Relaxed point defects in In2Se2S (I41md)

Each is one defect in a periodic cell, named by the atoms that it adds and removes. Nearby atoms may have rearranged, and its site needn't be the most stable one. Unless it was free, the lattice is the bulk crystal's, which may come from another functional.

One interstitial F atom (FIn32S16Se32, net moment 0.1 μB), relaxed in r2SCAN with the lattice free:
81
Lattice="-14.8394 0 0 -14.8395 -15.004 0.0006 7.4197 -7.5022 12.1557" pbc="T T T"
In -14.761 -5.768 0.015
In -7.475 -5.768 0.015
In -22.217 -13.281 0.063
In -14.858 -13.281 0.063
S -11.118 -11.301 1.601
S -3.698 -4.904 1.644
S -11.118 -3.421 1.647
S -18.537 -11.298 1.659
Se -7.205 -1.902 2.53
Se -0.191 -1.902 2.53
Se -14.838 -9.36 2.569
Se -7.398 -9.36 2.569
Se -14.713 -5.713 2.598
Se -7.522 -5.713 2.598
Se -22.241 -13.232 2.667
Se -14.833 -13.232 2.667
In -13.063 -11.28 3.024
In -9.172 -11.28 3.024
In -5.451 -3.874 2.964
In -1.945 -3.874 2.964
In -13.104 -3.685 3.002
In -9.131 -3.685 3.002
In -20.471 -11.286 3.098
In -16.604 -11.286 3.098
F -3.698 -2.414 3.409
S -18.537 -14.718 4.639
S -11.118 -7.405 4.642
S -11.118 -14.894 4.669
S -3.698 -7.441 4.708
Se -13.033 -11.182 5.63
Se -9.202 -11.182 5.63
Se -5.645 -3.778 5.603
Se -1.751 -3.778 5.603
Se -9.198 -3.658 5.62
Se 1.802 -3.658 5.62
In -18.537 -16.925 5.651
Se -16.606 -11.155 5.699
Se -5.629 -11.155 5.699
In -11.118 -9.378 6.03
In -11.118 -16.869 6.053
In -11.118 -12.965 6.121
In -3.698 -9.378 6.116
In -11.118 -5.453 6.064
In -3.698 -5.484 6.13
In -18.537 -12.924 6.209
S -14.799 -14.912 7.639
S -7.436 -14.912 7.639
S -7.384 -7.451 7.69
S -0.011 -7.451 7.69
Se -18.537 -16.886 8.377
Se -11.118 -9.371 8.629
Se -11.118 -16.871 8.653
Se -11.118 -13.003 8.72
Se -3.698 -9.397 8.719
Se -3.698 -5.519 8.746
Se 3.722 -5.504 8.671
Se -3.698 -13.038 8.791
In -16.78 -15.038 9.016
In -5.455 -15.038 9.016
In -12.895 -14.944 9.111
In -9.34 -14.944 9.111
In -9.345 -7.442 9.086
In 1.95 -7.442 9.086
In -5.463 -7.457 9.15
In -1.933 -7.457 9.15
S -7.348 -11.339 10.708
S -0.048 -11.339 10.708
S -14.77 -18.858 10.762
S -7.466 -18.858 10.762
Se -5.489 -15.12 11.632
Se -1.907 -15.12 11.632
Se -12.926 -15.025 11.711
Se -9.309 -15.025 11.711
Se 1.947 -7.557 11.686
Se 5.497 -7.557 11.686
Se -5.511 -7.553 11.756
Se -1.885 -7.553 11.756
In -14.803 -16.862 12.118
In -7.432 -16.862 12.118
In -7.431 -9.369 12.096
In 0.035 -9.369 12.096
